Relaxed structures from a DFT study of a regular Ga-O bond near the interface of amorphous HfO2 on amorphous InGaZnO4

They can include metastable forms and reference structures, such as a clean host or a free molecule. Learned potentials proposed many of the starting structures, and made any amorphous part.

A reaction's end (Ga20H2Hf40In20O160Zn20), relaxed in HSE06:
262
Lattice="11 0 0 0 11 0 0 0 26.3517" pbc="T T T"
O 7.875 1.057 0.052
O 6.069 8.413 0.098
In 1.732 9.323 0.235
O 4.386 5.737 0.427
O 5.198 0.086 0.459
Ga 0.889 4.359 0.708
O 3.445 8.287 0.665
In 9.519 2.175 0.876
O 10.405 5.622 0.885
Zn 5.261 2.025 0.995
O 0.209 7.988 1.116
O 7.672 9.785 1.514
Zn 7.004 7.509 1.582
O 7.211 5.431 1.688
In 4.852 9.573 1.805
O 0.755 10.311 1.839
In 1.896 1.05 1.901
O 1.87 5.409 1.948
In 9.717 9.562 1.859
O 0.832 2.882 1.995
Zn 7.293 0.595 2.068
O 3.674 2.144 2.177
Ga 9.022 5.522 2.227
In 3.66 6.619 2.205
O 8.807 7.461 2.308
O 6.647 2.42 2.359
Ga 0.665 6.781 2.452
O 9.274 0.887 2.644
O 9.261 3.673 2.622
Zn 2.934 3.776 2.829
O 5.385 7.762 2.762
O 3.215 10.456 2.797
Zn 6.226 4.211 2.896
O 1.988 7.844 3.115
O 4.516 4.862 3.406
O 5.868 10.848 3.381
Ga 1.638 9.637 3.546
O 10.486 5.934 3.625
Zn 4.25 0.937 3.693
Zn 8.181 2.462 3.846
In 0.119 3.853 3.787
O 10.327 9.306 3.914
O 1.231 0.633 4.08
O 2.012 4.026 4.539
O 7.698 5.99 4.53
In 9.148 7.605 4.51
In 10.212 0.377 4.585
In 5.846 7.197 4.723
Ga 6.86 10.383 4.827
O 3.736 6.841 4.857
O 6.796 3.285 5.029
O 7.322 8.659 4.963
O 8.197 0.664 5.229
O 10.207 2.638 5.175
O 3.77 1.698 5.387
In 3.689 4.832 5.439
O 2.111 9.475 5.384
Ga 7.293 4.82 5.899
Ga 3.024 8.026 6.018
In 2.042 0.625 6.067
Zn 5.463 2.148 6.066
O 5.99 0.082 6.302
O 5.668 5.633 6.28
O 9.927 7.5 6.458
O 10.988 10.731 6.484
O 4.757 8.476 6.659
Zn 0.407 8.782 6.743
Ga 10.636 3.042 6.926
Ga 7.762 0.957 7.081
O 1.84 7.412 7.248
O 3.356 4.454 7.435
O 0.098 4.757 7.36
O 8.371 4.866 7.389
Ga 4.877 10.138 7.428
O 1.012 1.92 7.578
Ga 9.787 6.074 7.563
O 6.507 2.215 7.708
Zn 5.533 6.988 7.699
O 3.144 10.716 7.697
O 9.217 2.147 7.764
Zn 1.802 5.59 7.937
O 8.472 10.582 8.076
In 10.416 0.365 8.421
O 7.143 7.298 8.683
O 0.604 9.491 8.818
In 7.838 3.419 8.967
Ga 4.434 4.432 8.985
O 5.755 10.361 8.991
Zn 2.1 2.269 9.093
O 4.45 6.353 9.176
Ga 2.365 10.007 9.241
O 10.201 6.67 9.319
In 7.544 9.191 9.263
Zn 5.518 1.326 9.439
O 3.987 2.664 9.419
O 6.178 4.518 9.765
O 2.135 5.555 9.907
O 3.589 8.861 9.986
Ga 10.884 8.306 10.055
O 2.093 0.486 10.247
O 10.105 0.925 10.369
O 7.131 1.972 10.352
Ga 3.132 7.076 10.426
In 6.297 6.559 10.514
O 9.111 3.943 10.568
O 9.264 9.027 10.579
Ga 9.542 5.709 10.765
O 1.525 2.841 10.924
O 1.334 7.924 11.137
O 6.45 8.732 11.09
Ga 4.87 9.747 11.117
O 4.969 0.555 11.238
In 8.362 0.724 11.378
Ga 1.496 4.578 11.351
Zn 0.624 0.664 11.577
In 3.37 1.798 11.55
O 8.123 6.466 11.605
O 4.49 6.609 11.776
Zn 6.395 3.116 11.902
O 10.886 5.268 11.964
O 4.502 3.376 12.171
H 2.705 4.983 12.339
In 8.544 8.472 12.495
In 9.669 3.333 12.562
O 0.196 10.033 12.588
Ga 4.49 5.081 12.814
O 4.185 9.364 12.818
O 7.818 2.181 12.947
H 2.319 6.142 12.88
Ga 0.94 8.428 12.967
O 8.092 10.539 12.999
O 10.646 1.637 13.159
O 2.483 1.025 13.274
O 6.295 4.708 13.333
O 10.344 7.53 13.419
O 1.941 6.796 13.501
Zn 5.545 8.344 13.578
O 0.99 3.954 13.752
Zn 7.714 5.937 13.888
O 7.259 7.771 13.905
Zn 10.126 10.787 13.942
O 9.274 4.678 14.098
Zn 3.194 10.372 14.113
Hf 0.095 5.748 14.229
Hf 1.307 2.145 14.477
O 4.136 5.506 14.648
Hf 7.333 1.013 14.671
O 1.82 8.845 14.741
O 5.596 2.312 15.114
Hf 3.003 7.197 15.341
Hf 5.612 4.305 15.398
O 4.734 8.215 15.39
O 8.845 10.902 15.423
O 0.555 0.307 15.499
O 5.992 10.851 15.72
O 8.35 2.388 15.76
O 1.572 5.776 15.825
O 2.772 2.609 15.856
O 7.259 5.3 15.899
O 0.005 2.758 16.006
O 10.113 6.026 16.012
O 3.252 10.781 16.023
Hf 9.123 4.264 16.3
Hf 4.45 1.295 16.533
Hf 9.912 1.136 16.603
Hf 1.291 9.78 16.716
Hf 5.868 9.068 16.834
O 7.526 8.058 16.948
O 2.423 7.898 17.169
O 10.813 8.276 17.152
O 5.261 4.276 17.333
Hf 1.712 3.333 17.515
Hf 0.575 6.427 17.494
O 10.855 4.347 17.686
O 10.469 10.609 17.832
O 5.111 7.428 17.933
O 5.804 1.476 18.034
O 8.285 4.556 18.069
Hf 6.755 6.099 18.125
Hf 9.04 8.751 18.156
O 9.305 1.96 18.343
O 3.423 2.268 18.268
O 2.239 10.292 18.355
O 5.08 9.938 18.539
O 2.078 5.149 18.554
O 7.93 10.39 18.551
O 0.99 2.01 18.745
Hf 3.539 8.514 19.031
Hf 5.188 3.223 19.145
O 8.14 7.161 19.197
Hf 9.839 3.74 19.355
O 10.583 6.134 19.359
Hf 9.678 0.391 19.674
Hf 2.543 0.841 19.708
O 5.844 5.266 19.685
O 1.656 7.768 19.689
Hf 6.298 0.274 19.754
O 9.974 9 19.981
O 6.812 2.486 20.164
O 4.535 1.275 20.378
Hf 1.379 5.766 20.395
O 0.53 0.164 20.638
O 8.668 4.745 20.606
O 2.988 9.916 20.619
O 4.257 7.591 20.664
O 9.707 2.17 20.792
O 4.153 3.835 20.795
O 0.427 4.035 20.76
O 8.094 0.171 20.918
Hf 9.251 6.668 20.94
Hf 0.796 9.117 21.052
O 2.271 2 21.406
O 5.98 9.931 21.445
Hf 4.673 5.72 21.59
Hf 7.483 3.536 21.733
O 0.164 7.034 21.757
Hf 0.387 2.229 21.894
O 7.9 7.834 21.854
O 2.549 5.937 21.996
Hf 4.114 2.333 22.327
O 6.516 5.221 22.281
Hf 4.187 9.222 22.26
Hf 7.896 9.78 22.39
O 2.082 8.687 22.608
O 10.07 9.56 22.577
O 4.026 0.221 22.844
O 6.142 2.415 22.883
O 8.966 5.694 22.895
O 5.096 7.393 23.093
O 4.155 4.29 23.212
O 8.668 2.941 23.26
O 0.613 0.818 23.467
O 0.381 3.388 23.539
Hf 1.536 6.967 23.462
Hf 7.25 6.739 23.566
O 8.512 0.127 24.008
O 7.266 8.771 24.111
O 3.259 2.114 24.298
Hf 9.688 4.426 24.354
Hf 10.392 10.425 24.378
O 3.966 9.267 24.505
O 6.12 0.312 24.565
Hf 7.294 2.004 24.584
O 0.099 6.026 24.604
O 2.963 6.346 24.699
Hf 4.123 0.24 24.866
O 5.896 5.843 24.882
O 0.621 8.636 24.891
Hf 1.201 2.068 25.015
Hf 4.012 4.366 25.175
O 8.486 6.349 25.285
Hf 4.586 7.426 25.322
O 8.255 3.594 25.631
O 5.575 3.076 25.726
Hf 7.278 10.034 25.782
O 10.783 0.823 25.922
O 10.748 3.353 25.944
Hf 10.158 7.283 25.865
O 9.308 9.255 25.887
O 2.266 3.703 25.993
O 2.375 0.382 26.109
Zn 6.882 4.849 26.234

A reaction's end (Ga20H2Hf40In20O160Zn20), relaxed in HSE06:
262
Lattice="11 0 0 0 11 0 0 0 26.3517" pbc="T T T"
O 7.872 1.061 0.054
O 6.069 8.418 0.105
In 1.732 9.329 0.239
O 4.39 5.743 0.43
O 5.197 0.091 0.458
Ga 0.894 4.365 0.71
O 3.446 8.292 0.667
In 9.516 2.184 0.872
O 10.408 5.63 0.891
Zn 5.26 2.03 0.994
O 0.21 7.995 1.119
O 7.677 9.792 1.517
Zn 7.007 7.522 1.594
O 7.215 5.444 1.693
In 4.853 9.58 1.806
O 0.755 10.319 1.844
In 1.898 1.06 1.901
O 1.874 5.418 1.95
In 9.72 9.565 1.867
O 0.838 2.893 1.999
Zn 7.294 0.603 2.067
O 3.676 2.153 2.179
Ga 9.026 5.535 2.237
In 3.665 6.626 2.207
O 8.811 7.472 2.32
O 6.648 2.431 2.355
Ga 0.67 6.79 2.457
O 9.273 0.905 2.65
O 9.266 3.686 2.628
Zn 2.937 3.784 2.836
O 5.386 7.773 2.771
O 3.218 10.466 2.796
Zn 6.224 4.221 2.894
O 1.992 7.855 3.119
O 4.518 4.873 3.412
O 5.872 10.859 3.383
Ga 1.645 9.649 3.55
O 10.492 5.947 3.634
Zn 4.25 0.946 3.695
Zn 8.182 2.472 3.838
In 0.123 3.863 3.79
O 10.329 9.318 3.926
O 1.239 0.646 4.084
O 2.017 4.036 4.546
O 7.703 6.006 4.536
In 9.154 7.616 4.526
In 10.221 0.393 4.591
In 5.848 7.208 4.734
Ga 6.865 10.393 4.828
O 3.738 6.853 4.865
O 6.806 3.296 5.028
O 7.326 8.67 4.973
O 8.205 0.672 5.232
O 10.225 2.652 5.188
O 3.777 1.709 5.391
In 3.689 4.844 5.448
O 2.126 9.495 5.385
Ga 7.299 4.832 5.9
Ga 3.025 8.041 6.022
In 2.05 0.638 6.076
Zn 5.476 2.154 6.06
O 5.997 0.087 6.306
O 5.672 5.639 6.289
O 9.922 7.519 6.484
O 0 10.752 6.495
O 4.761 8.478 6.672
Zn 0.406 8.804 6.76
Ga 10.653 3.064 6.936
Ga 7.78 0.968 7.08
O 1.836 7.439 7.252
O 0.109 4.777 7.385
O 8.386 4.875 7.386
Ga 4.882 10.144 7.432
O 3.359 4.496 7.45
O 1.022 1.937 7.599
Ga 9.794 6.089 7.588
O 6.522 2.224 7.7
Zn 5.517 6.986 7.718
O 3.152 10.727 7.707
O 9.234 2.159 7.767
Zn 1.808 5.628 7.968
O 8.492 10.606 8.091
In 10.436 0.396 8.441
O 7.16 7.284 8.668
O 0.606 9.518 8.833
In 7.854 3.431 8.954
Ga 4.447 4.442 8.992
O 5.775 10.363 8.989
Zn 2.104 2.304 9.118
O 4.476 6.357 9.229
In 7.563 9.179 9.227
Ga 2.376 10.015 9.251
Zn 5.527 1.341 9.42
O 4.003 2.671 9.4
O 10.232 6.678 9.352
O 6.197 4.509 9.768
O 2.149 5.603 9.93
O 3.612 8.87 9.978
Ga 10.893 8.335 10.078
O 2.094 0.498 10.256
O 7.147 1.98 10.337
O 10.104 0.95 10.403
O 9.144 3.946 10.539
In 6.336 6.541 10.509
Ga 3.143 7.108 10.502
O 9.263 9.055 10.58
Ga 9.619 5.69 10.797
O 1.581 2.877 10.957
O 1.348 7.957 11.143
O 6.492 8.738 11.073
Ga 4.905 9.758 11.096
O 5.007 0.565 11.226
In 8.32 0.667 11.334
Ga 1.607 4.62 11.4
Zn 0.63 0.643 11.588
In 3.386 1.778 11.558
O 8.166 6.434 11.599
O 4.567 6.659 11.826
Zn 6.39 3.114 11.89
O 10.929 5.155 12.031
O 4.509 3.362 12.157
H 2.744 5.108 12.378
In 9.62 3.28 12.506
In 8.487 8.458 12.476
O 0.232 10.03 12.619
Ga 4.433 5.075 12.795
O 4.193 9.352 12.768
O 7.819 2.15 12.927
Ga 0.972 8.399 13
O 8.123 10.534 13
O 10.745 1.71 13.185
O 2.553 0.962 13.29
O 6.28 4.703 13.317
O 10.287 7.544 13.386
Zn 5.449 8.141 13.459
O 1.843 6.79 13.563
O 1.315 3.954 13.885
Zn 7.738 5.9 13.856
O 7.207 7.721 13.869
Zn 10.095 10.75 13.919
O 9.338 4.627 14.074
Zn 3.269 10.289 14.142
Hf 0.099 5.83 14.193
H 2.115 4.308 14.304
Hf 1.354 1.932 14.545
O 4.083 5.411 14.648
Hf 7.34 1.006 14.674
O 1.821 8.909 14.784
O 5.615 2.301 15.107
Hf 2.927 7.137 15.275
O 4.679 8.159 15.311
Hf 5.631 4.293 15.373
O 8.865 10.908 15.42
O 0.553 0.273 15.522
O 6.003 10.842 15.713
O 8.358 2.386 15.759
O 2.795 2.599 15.852
O 7.286 5.291 15.855
O 1.576 5.684 15.867
O 0.028 2.735 15.991
O 10.123 6.052 15.984
O 3.277 10.79 16.033
Hf 9.145 4.275 16.274
Hf 4.476 1.29 16.538
Hf 9.911 1.145 16.621
Hf 1.283 9.73 16.735
Hf 5.806 9.023 16.758
O 7.498 8.085 16.936
O 2.382 7.865 17.15
O 10.788 8.268 17.168
O 5.308 4.272 17.324
Hf 1.716 3.344 17.503
Hf 0.577 6.423 17.504
O 10.85 4.344 17.667
O 10.459 10.608 17.847
O 5.083 7.4 17.901
O 5.819 1.469 18.039
O 8.293 4.569 18.045
Hf 6.741 6.085 18.115
Hf 9.015 8.757 18.157
O 9.303 1.972 18.349
O 3.435 2.274 18.259
O 2.247 10.272 18.354
O 5.087 9.913 18.5
O 2.075 5.138 18.57
O 7.952 10.415 18.582
O 1.001 2.008 18.724
Hf 3.537 8.497 19.016
Hf 5.194 3.219 19.142
O 8.125 7.16 19.183
Hf 9.834 3.763 19.351
O 10.579 6.109 19.358
Hf 6.293 0.256 19.748
Hf 9.659 0.403 19.681
Hf 2.542 0.837 19.696
O 5.84 5.265 19.681
O 1.648 7.758 19.68
O 9.962 8.951 19.99
O 6.811 2.486 20.164
O 4.532 1.266 20.368
Hf 1.378 5.759 20.404
O 0.517 0.157 20.63
O 8.655 4.759 20.599
O 2.988 9.908 20.611
O 4.252 7.582 20.653
O 9.696 2.185 20.795
O 4.157 3.83 20.794
O 0.427 4.029 20.761
O 8.084 0.179 20.939
Hf 9.247 6.687 20.929
Hf 0.791 9.11 21.043
O 2.268 1.99 21.397
O 5.974 9.919 21.434
Hf 4.673 5.715 21.591
Hf 7.489 3.531 21.73
O 0.164 7.03 21.757
Hf 0.384 2.227 21.89
O 7.89 7.835 21.853
O 2.55 5.935 22.002
Hf 4.113 2.328 22.322
O 6.516 5.215 22.28
Hf 4.182 9.219 22.251
Hf 7.891 9.781 22.398
O 2.076 8.688 22.602
O 10.061 9.557 22.579
O 4.028 0.217 22.839
O 6.14 2.414 22.88
O 8.967 5.696 22.891
O 5.092 7.389 23.086
O 4.153 4.287 23.212
O 8.663 2.942 23.269
O 0.609 0.818 23.466
O 0.378 3.387 23.536
Hf 1.537 6.97 23.464
Hf 7.25 6.736 23.56
O 8.509 0.121 24.016
O 7.258 8.766 24.115
O 3.253 2.108 24.291
Hf 9.687 4.43 24.353
Hf 10.391 10.425 24.378
O 3.963 9.265 24.502
O 6.118 0.312 24.563
Hf 7.284 2.011 24.589
O 0.1 6.028 24.606
O 2.965 6.35 24.702
Hf 4.121 0.238 24.863
O 5.897 5.845 24.882
O 0.622 8.637 24.894
Hf 1.2 2.071 25.011
Hf 4.016 4.372 25.175
O 8.489 6.345 25.285
Hf 4.589 7.431 25.323
O 8.257 3.596 25.64
O 5.576 3.074 25.72
Hf 7.28 10.037 25.782
O 10.781 0.829 25.921
O 10.753 3.361 25.945
Hf 10.159 7.285 25.868
O 9.308 9.253 25.888
O 2.27 3.705 25.992
O 2.374 0.384 26.11
Zn 6.897 4.869 26.235
